Relaxed structures: amorphous As21Ge15Te49Se15

A learned potential made each cell by melting and quenching, and DFT then relaxed it at 0 K.

A cell of the glass, with its volume free (As20Ge15Se15Te48), relaxed in r2SCAN+rVV10:
98
Lattice="14.7616 0 0 0 14.7616 0 0 0 14.7616" pbc="T T T"
Se 4.448 10.983 0.19
As 9.811 5.259 0.374
As 13.771 9.358 0.505
Ge 6.71 10.575 0.703
Te 14.494 1.482 0.916
Se 10.151 2.921 0.887
Te 0.435 13.458 1.093
As 11.937 6.353 1.208
Te 5.945 2.223 1.315
Se 11.109 14.368 1.298
Te 3.173 2.186 1.581
Te 3.126 7.12 1.574
Ge 12.692 12.636 1.559
Te 7.031 8.177 1.703
Te 13.51 4.327 1.84
Te 7.665 12.694 2.157
Ge 12.508 1.048 2.599
Te 10.22 9.604 2.6
As 11.343 3.195 2.96
Te 6.077 4.538 3.077
Ge 4.894 8.085 3.21
Ge 6.067 0.111 3.303
Te 1.146 8.019 3.331
Ge 11.812 11.415 3.573
Se 9.37 6.066 3.753
Se 8.294 1.068 3.886
As 1.736 10.525 3.959
Te 4.369 10.515 3.987
As 11.027 7.731 4.342
Te 2.161 4.527 4.441
Se 13.35 9.935 4.633
Te 13.457 14.481 4.614
Ge 7.491 3.104 4.757
As 13.225 5.054 5.19
Te 5.559 6.695 5.279
Te 10.985 13.225 5.263
Te 0.167 3.057 5.536
Ge 9.207 4.648 5.715
Te 7.459 9.37 5.874
Te 6.005 13.456 6.109
Te 3.112 0.741 6.267
As 10.032 8.906 6.293
Se 5.793 2.765 6.433
As 1.359 9.962 6.411
Te 2.087 6.584 6.482
As 14.02 11.311 6.486
Te 8.341 11.996 6.725
Te 11.473 3.871 6.786
Te 14.077 6.81 6.985
Se 9.107 1.122 7.322
As 1.375 13.796 7.298
Ge 6.742 0.847 7.467
As 7.999 5.842 7.485
Te 2.923 11.686 7.526
As 10.008 7.18 8.061
Se 2.496 4.82 8.318
Te 12.554 10.269 8.406
Se 13.017 0.61 8.583
As 3.592 1.583 8.748
Te 4.841 8.919 8.87
As 0.199 1.794 9.297
As 9.755 2.335 9.294
Te 8.781 9 9.465
Se 5.659 0.531 9.56
Te 7.937 4.272 9.645
As 1.857 14.707 9.559
Te 10.088 12.98 9.792
Te 0.917 8.245 10.149
Te 14.129 11.709 10.199
Ge 12.474 13.778 10.297
Se 14.077 5.077 10.365
As 1.773 5.774 10.47
Te 4.904 6.609 10.474
Ge 3.203 9.401 10.893
Te 9.109 0.573 11.197
Te 2.846 12.014 11.392
Te 10.609 8.769 11.51
Se 6.811 11.189 11.742
Ge 14.657 1.798 11.764
As 13.818 4.031 12.496
Te 10.155 5.024 12.545
Te 12.791 0.179 12.601
Se 2.032 1.089 12.63
Te 4.849 3.703 12.624
Te 8.217 3.077 12.726
Te 4.365 8.003 12.856
Ge 4.95 12.097 12.898
Te 8.601 8.081 13.292
Ge 14.757 12.18 13.258
As 8.307 10.715 13.559
Te 5.429 14.597 13.557
Te 13.006 7.286 13.789
Ge 2.71 3.027 13.889
Te 1.01 5.006 13.975
Se 0.993 10.034 14.165
Te 12.179 11.23 14.155
Te 5.738 5.707 14.381
Te 7.944 14.038 14.478

A cell of the glass, with its volume free (As22Ge15Se15Te50), relaxed in r2SCAN+rVV10:
102
Lattice="14.9179 0 0 0 14.9179 0 0 0 14.9179" pbc="T T T"
As 4.197 11.752 0.217
As 10.07 4.408 0.338
Ge 7.579 6.794 0.274
Te 5.321 5.461 0.358
Te 2.175 13.511 0.393
Te 1.333 5.673 0.604
Ge 12.79 9.157 0.599
Te 10.979 0.296 0.895
Ge 4.357 0.381 0.936
Te 6.266 9.031 0.877
Te 0.319 1.763 0.994
Se 7.026 1.822 1.079
Se 13.688 11.289 1.208
Te 12.536 4.224 1.266
Te 13.485 14.669 1.918
Se 8.998 5.869 1.98
Se 1.924 9.148 2.143
Se 8.406 12.639 2.244
Ge 0.491 7.244 2.504
Ge 7.58 10.427 2.675
Te 12.853 7.717 2.763
Ge 0.42 10.855 2.864
Te 3.462 3.108 3.035
Te 1.717 13.111 3.134
Ge 5.857 2.2 3.172
Te 9.63 8.978 3.42
Te 5.435 14.556 3.738
Te 9.904 1.905 4.006
As 7.168 3.958 4.335
As 9.257 12.953 4.436
Te 5.805 10.782 4.537
Te 1.108 5.759 4.55
Te 11.025 11.036 4.64
Te 4.933 5.375 4.677
Te 12.365 0.446 4.881
Se 14.558 10.327 5.053
Te 13.084 4.691 5.342
Te 3.454 0.884 5.521
Te 10.311 3.944 5.893
Se 3.064 8.91 6.049
As 7.603 11.929 6.051
As 1.739 10.926 6.178
Te 6.564 7.186 6.306
Te 14.641 13.829 6.378
As 6.649 14.21 6.425
Te 6.542 3.045 6.753
Ge 1.185 7.489 6.753
As 13.061 7.744 6.943
As 1.261 3.78 6.953
Te 10.351 8.01 6.971
Te 4.241 13.594 7.211
Te 11.531 0.592 7.592
Ge 9.11 1.913 7.572
As 13.767 3.926 7.765
Ge 7.397 5.355 7.893
Te 10.385 13.007 7.899
Te 2.646 5.605 8.112
Te 2.362 1.737 8.244
As 14.871 0.562 8.337
Te 13.02 9.985 8.365
Te 9.979 5.758 8.601
Te 0.81 10.448 8.66
Te 7.95 14.572 8.942
Te 13.451 6.243 9.041
Te 4.452 10.709 9.093
Te 8.35 11.032 9.499
Se 5.878 1.33 9.58
Se 9.429 2.975 9.771
As 7.845 8.462 9.9
Se 6.178 5.15 9.995
Te 5.19 8.333 10.261
Te 0.597 13.793 10.264
Ge 7.171 3.051 10.535
As 12.148 12.703 10.746
Te 0.435 3.175 11
Te 1.436 6.992 11.012
Te 11.61 0.299 11.318
Te 5.065 12.264 11.348
Ge 10.032 11.553 11.451
Te 2.877 0.182 11.978
Te 11.614 4.28 12.113
As 0.338 0.8 12.152
As 8.195 8.815 12.326
As 10.624 9.301 12.262
Se 3.415 6.134 12.532
Te 1.265 11.077 12.722
Se 7.776 2.746 12.823
As 8.384 6.4 12.879
As 3.825 10.591 12.939
As 14.131 4.445 12.992
Ge 0.993 8.531 13.086
Se 12.94 12.386 13.1
Se 9.021 12.89 13.154
Ge 11.149 13.909 13.546
Se 13.66 8.024 13.604
As 10.717 6.212 13.697
Te 3.499 2.327 13.917
As 13.22 2.536 14.294
Ge 5.962 3.142 14.307
As 2.848 7.534 14.436
Te 5.876 13.605 14.405
Te 10.328 9.659 14.866

A cell of the glass, with its volume free (As20Ge15Se15Te48), relaxed in r2SCAN+rVV10:
98
Lattice="14.734 0 0 0 14.734 0 0 0 14.734" pbc="T T T"
Se 13.938 5.593 0.13
Te 12.775 1.052 0.189
Te 6.482 3.598 0.478
Te 10.672 3.854 0.518
Te 3.326 5.286 0.583
Te 13.068 10.9 0.597
Ge 2.204 2.941 0.673
Te 3.716 0.82 0.996
As 14.665 14.118 1.053
Ge 1.128 6.522 1.212
Ge 8.151 11.689 1.204
As 11.091 13.989 1.183
Se 7.357 13.949 1.274
Te 7.429 6.848 1.462
Te 5.846 10.468 1.718
As 0.519 10.052 1.845
Se 1.979 11.984 1.934
As 12.649 4.805 2
As 12.972 12.859 2.373
Se 0.762 2.872 2.569
Se 9.842 11.188 2.811
As 1.167 0.542 2.937
As 10.226 0.83 2.943
Te 11.732 7.109 2.93
Te 5.422 2.65 2.962
Te 4.388 7.985 3.411
As 7.935 14.681 3.474
Te 0.816 6.653 3.804
Te 5.206 12.144 3.853
As 3.275 5.649 4.084
Ge 9.026 12.71 4.487
As 6.685 8.167 4.715
Te 6.551 4.633 4.797
Se 10.252 4.262 4.868
Te 14.378 0.39 5.053
Te 10.935 14.416 5.173
As 11.838 6.037 5.319
Te 14.394 9.885 5.318
Te 3.726 0.225 5.555
Ge 6.251 10.488 5.56
As 1.988 11.152 5.577
Te 12.533 11.649 6.208
As 4.658 3.638 6.318
Te 10.341 8.023 6.267
Se 8.269 11.506 6.407
As 3.143 5.562 6.618
Se 2.862 9.194 6.635
As 1.486 1.146 6.728
Te 1.031 3.827 6.737
Te 8.423 1.406 6.928
Ge 9.902 3.554 7.123
Te 6.073 7.619 7.253
As 4.921 9.979 7.628
Te 1.782 12.696 7.711
Te 5.113 14.415 7.89
Se 12.118 3.37 8.138
Te 14.331 6.975 8.339
Se 8.573 5.059 8.402
Ge 10.226 6.756 8.536
Te 11.412 10.451 8.464
Se 5.385 3.715 8.596
Se 12.338 14.463 8.732
As 6.63 1.651 8.851
Ge 12.286 5.542 9.156
Te 0.145 11.264 9.364
Ge 0.704 3.649 9.567
Te 1.413 1 9.844
Te 8.623 12.967 9.817
Ge 11.251 12.667 9.885
Te 2.895 4.969 10.486
Te 9.514 8.32 10.487
Te 2.18 9.766 10.559
Ge 0.456 7.823 10.701
Te 4.874 7.712 10.764
As 12.396 0.882 10.867
Te 9.837 1.834 10.925
Te 6.508 10.02 11.087
Te 12.059 5.047 11.679
Te 4.707 1.569 11.858
Te 5.4 12.556 11.865
Te 13.419 9.213 12.032
Se 1.293 6.125 12.117
Ge 11.461 7.521 12.1
Ge 2.197 0.956 12.309
Ge 8.005 13.184 12.309
Te 12.167 13.404 12.254
Te 7.923 5.024 12.418
Te 1.725 13.105 12.574
As 5.628 6.347 12.898
Te 8.879 0.827 13.238
Se 0.871 2.591 13.452
Te 9.144 11.154 13.569
Te 6.836 8.466 13.908
As 5.859 1.211 14.178
Se 10.696 7.819 14.31
Te 3.469 12.1 14.452
Ge 9.226 5.926 14.568
Te 1.771 8.719 14.728

A cell of the glass, with its volume free (As22Ge15Se15Te50), relaxed in r2SCAN+rVV10:
102
Lattice="15.0132 0 0 0 15.0132 0 0 0 15.0132" pbc="T T T"
As 13.995 6.128 -0.001
Te 5.737 4.407 0.075
Te 3.018 7.382 0.07
Ge 6.959 13.944 0.291
Te 13.33 3.675 0.371
Se 9.77 3.322 0.544
Ge 0.258 12.894 0.49
Te 1.296 0.217 0.978
Te 6.703 8.288 1.055
Ge 7.503 2.884 1.217
As 7.867 11.802 1.208
Ge 1.082 6.156 1.411
As 9.932 6.342 1.413
Se 1.984 3.94 1.687
Ge 12.377 6.889 1.704
Se 1.453 11.117 1.697
Te 13.141 13.34 1.912
Se 7.248 0.613 1.988
As 3.552 14.519 2.003
Te 9.327 8.862 2.137
Te 12.552 9.389 2.348
As 12.156 3.603 2.858
Te 5.918 11.321 2.91
As 2.774 12.39 3.278
Te 3.918 7.762 3.375
Te 10.144 12.125 3.561
Te 13.988 1.966 3.718
Se 12.902 5.697 3.727
Te 1.125 7.404 3.713
Te 7.926 3.307 3.797
As 0.991 3.664 3.885
Te 8.068 6.027 4.123
Te 10.5 0.196 4.238
Te 4.793 2.381 4.445
Te 0.665 13.323 4.617
Te 6.273 13.485 4.612
Te 2.191 1.481 4.751
Te 13.403 11.641 5.649
Te 10.713 2.683 5.774
Te 4.817 8.336 5.98
Ge 9.578 12.097 6.044
Te 1.882 10 6.199
Te 4.347 4.378 6.302
Ge 6.639 6.298 6.312
As 7.122 11.814 6.409
Te 8.231 8.604 6.704
As 10.614 14.268 6.663
As 13.111 2.895 6.803
Te 14.293 6.628 6.766
As 10.791 8.037 6.864
Te 13.883 0.426 7.372
Te 11.284 10.598 7.499
As 0.328 11.68 7.49
Te 8.46 0.323 7.739
Ge 1.061 8.202 7.933
Se 2.873 0.448 8.043
As 5.683 3.071 8.239
As 6.638 13.397 8.215
Se 0.963 3.729 8.366
Te 7.509 4.971 8.432
Te 3.338 7.039 8.682
Ge 0.836 1.396 8.814
Ge 12.899 6.021 8.915
Se 10.895 7.332 9.148
Te 12.043 3.593 9.158
Te 3.736 11.925 9.21
Te 14.836 9.865 9.457
Te 7.185 8.12 9.785
Se 8.059 12.202 9.787
Te 12.169 13.557 9.803
Ge 3.583 14.407 10.056
Te 10.275 0.461 10.286
Ge 0.762 4.612 10.56
Te 4.577 3.031 10.682
Se 14.242 6.458 10.831
Te 5.811 0.509 10.875
As 6.644 10.553 10.865
As 0.1 0.864 11.119
Te 2.918 5.884 11.198
As 1.166 12.368 11.499
Te 10.658 11.892 11.611
Te 12.078 9.587 11.899
Te 3.444 11.089 11.913
Se 8.044 3.507 11.987
As 2.062 14.645 12.015
Te 5.91 7.191 12.146
Se 0.548 2.94 12.255
Te 11.638 1.373 12.803
Se 11.105 5.613 12.769
Te 8.28 10.149 12.885
Ge 10.082 3.498 13.176
As 14.581 11.89 13.331
Ge 7.453 5.441 13.36
Se 8.302 14.579 13.424
Se 0.169 9.641 13.878
As 9.489 6.866 14.006
Ge 2.486 9.986 14.524
Te 11.401 9.408 14.613
Te 4.449 13.796 14.647
As 6.386 10.5 14.656
As 10.22 0.167 14.779
Te 11.259 12.766 14.953

A cell of the glass, with its volume free (As20Ge15Se15Te48), relaxed in r2SCAN+rVV10:
98
Lattice="14.7238 0 0 0 14.7238 0 0 0 14.7238" pbc="T T T"
Te 4.772 5.137 0.059
Se 1.767 7.196 0.124
Te 4.003 1.042 0.257
Ge 9.21 1.322 0.403
Se 11.011 2.859 0.738
Te 0.154 3.459 0.703
As 5.821 2.914 0.977
As 7.177 7.674 0.981
Te 7.051 10.369 1.053
Se 12.821 7.013 1.254
As 0.38 10.458 1.497
Ge 1.762 1.592 1.57
Ge 0.175 8.008 1.698
Te 12.563 10.969 1.891
Te 0.409 14.094 1.936
As 3.476 5.603 2.336
Te 3.815 10.056 2.407
As 6.621 13.612 2.408
Ge 11.372 8.507 2.532
Te 8.025 1.154 2.78
Te 8.872 7.331 3.018
Te 4.293 14.423 3.344
Te 5.083 7.336 3.616
As 1.525 10.269 3.724
Te 10.98 14.115 3.691
Se 12.828 1.249 3.802
Te 4.426 3.563 3.772
Te 1.876 2.401 4.044
Te 7.061 5.329 4.147
Te 13.472 4.551 4.231
Te 0.991 7.703 4.179
As 11.345 3.036 4.343
As 12.56 12.16 4.33
Se 6.975 12.474 4.53
Te 10.198 11.055 4.694
Se 12.025 8.306 4.97
As 4.775 12.909 5.438
Se 1.313 13.65 5.455
As 11.763 6.043 5.596
Te 7.177 8.835 6.322
Te 8.352 2.676 6.486
Te 1.878 5.215 6.541
Te 3.321 10.214 6.563
As 8.838 6.846 6.817
As 10.932 3.041 6.859
Te 14.046 10.285 6.98
Ge 1.379 11.932 7.13
As 11.971 0.81 7.246
Te 9.026 13.797 7.208
Se 5.341 5.169 7.344
As 10.222 11.427 7.315
Ge 1.288 0.414 7.385
Te 3.46 1.869 7.366
As 0.317 7.011 7.509
As 12.513 12.37 7.489
Te 14.163 2.241 7.65
Te 5.07 14.392 7.673
Ge 7.649 4.855 7.827
Se 12.75 6.164 7.786
Ge 6.171 9.323 8.677
Te 3.621 8.595 8.813
Te 9.839 8.002 8.967
Se 6.339 11.711 8.986
Se 1.289 13.374 9.022
As 2.427 4.588 9.425
As 4.664 5.665 9.613
Ge 11.412 0.627 9.682
Te 9.096 14.146 9.93
Ge 12.703 11.931 9.956
Se 8.044 4.461 10.128
Te 0.822 6.556 10.078
Te 14.706 10.238 10.25
As 4.26 11.697 10.254
Te 7.55 8.148 10.529
Te 11.155 2.946 10.831
Te 5.682 3.526 10.801
Se 10.824 10.854 10.997
Se 13.029 14.106 10.979
Te 11.795 6.686 11.291
Te 0.852 1.665 11.462
Te 4.248 13.919 11.696
Te 2.674 3.645 12.011
Ge 13.356 2.954 12.168
Ge 11.928 9.124 12.297
Ge 4.927 10.706 12.431
Te 13.783 5.417 12.96
Te 14.249 10.061 12.974
Se 4.573 8.421 13.077
As 7.264 11.017 13.178
Te 7.161 13.626 13.179
Te 2.871 11.97 13.481
Te 7.491 2.631 13.61
Te 8.994 7.056 13.801
Te 9.928 13.81 14.07
Te 10.298 9.391 14.329
Ge 12.973 1.986 14.392
Te 13.592 14.157 14.399
Ge 2.889 9.352 14.561

A cell of the glass, with its volume free (As22Ge15Se15Te50), relaxed in r2SCAN+rVV10:
102
Lattice="14.8311 0 0 0 14.8311 0 0 0 14.8311" pbc="T T T"
Te 4.618 12.245 0.253
Te 9.861 0.211 0.682
Te 1.15 12.886 0.711
Se 5.605 2.979 1.072
Ge 5.764 5.343 1.082
Te 12.88 7.714 1.443
Te 1.305 2.309 1.567
As 14.415 5.58 1.688
Te 8.226 5.892 1.93
Te 11.159 12.003 1.899
As 1.884 9.179 1.954
Se 12.624 4.019 2.174
Te 12.853 0.776 2.332
Te 6.682 12.317 2.311
Se 3.79 5.818 2.413
Se 5.9 8.98 2.374
As 2.438 11.512 2.559
Ge 3.872 2.679 2.772
As 6.58 0.119 2.947
Se 4.202 0.221 2.889
Ge 3.787 8.124 3.115
Te 9.556 9.176 3.372
Te 13.241 12.982 3.398
Te 9.443 11.85 4.181
Te 9.812 2.893 4.273
Te 0.329 5.815 4.277
As 4.916 11.298 4.329
Te 0.203 1.509 4.408
Ge 13.489 3.846 4.409
Ge 7.233 8.763 4.38
Te 13.187 9.944 4.849
Te 10.954 6.375 5.032
Te 1.395 11.756 4.986
Te 5.404 3.393 5.121
Te 7.103 6.365 5.32
As 6.877 14.468 5.379
Te 9.292 0.571 5.74
Te 3.319 8.582 5.651
As 3.7 13.021 5.7
As 11.553 4.042 6.005
Te 6.807 10.728 6.074
As 4.91 0.999 6.165
Ge 12.887 7.573 6.403
Ge 4.985 6.872 6.777
Te 3.672 4.576 6.923
Te 1.548 1.618 7.094
Ge 12.62 10.658 7.283
Te 14.336 5.37 7.467
Se 9.32 9.081 7.67
Te 11.372 12.893 7.786
Se 12.428 1.445 7.868
Te 8.299 4.914 8.032
Te 4.232 11.836 7.995
As 13.664 14.203 7.97
Se 5.98 1.202 8.294
Ge 14.373 2.849 8.286
Te 0.183 10.788 8.285
As 11.623 8.696 8.381
Ge 8.147 7.386 8.94
Te 5.643 8.102 9.004
Te 2.493 13.366 9.607
As 4.163 1.95 9.708
Te 7.737 12.371 9.686
Te 11.605 4.895 9.83
Te 8.705 0.061 10.303
Te 9.176 3.614 10.325
Se 2.848 5.497 10.403
Te 14.042 7.33 10.44
As 9.886 11.052 10.557
As 13.899 11.364 10.574
Te 14.117 14.016 10.625
Se 0.016 2.618 10.663
Te 2.764 9.509 10.796
As 4.369 14.661 10.974
Se 9.08 7.264 11.125
Se 5.658 3.184 11.156
Ge 1.64 7.273 11.429
Ge 12.901 3.621 11.655
Ge 8.727 9.452 12.027
As 1.042 11.07 12.091
Te 11.502 1.441 12.184
Se 6.333 9.546 12.211
Ge 4.042 4.535 12.285
As 12.754 8.688 12.295
Te 10.8 12.598 12.475
Te 5.916 12.051 12.55
As 7.723 0.356 12.729
Te 3.465 0.476 13.378
Te 2.183 2.924 13.404
Te 5.835 6.118 13.386
Se 13.91 4.844 13.527
As 9.361 2.051 13.639
As 14.634 9.595 13.729
Se 10.504 5.43 13.837
Ge 12.464 6.788 13.87
Te 1.698 6.839 14.011
As 8.709 13.201 13.991
Te 13.588 12.005 14.346
As 8.67 6.888 14.378
Te 9.795 9.313 14.425
Te 3.283 9.1 14.561
Te 14.067 1.087 14.704
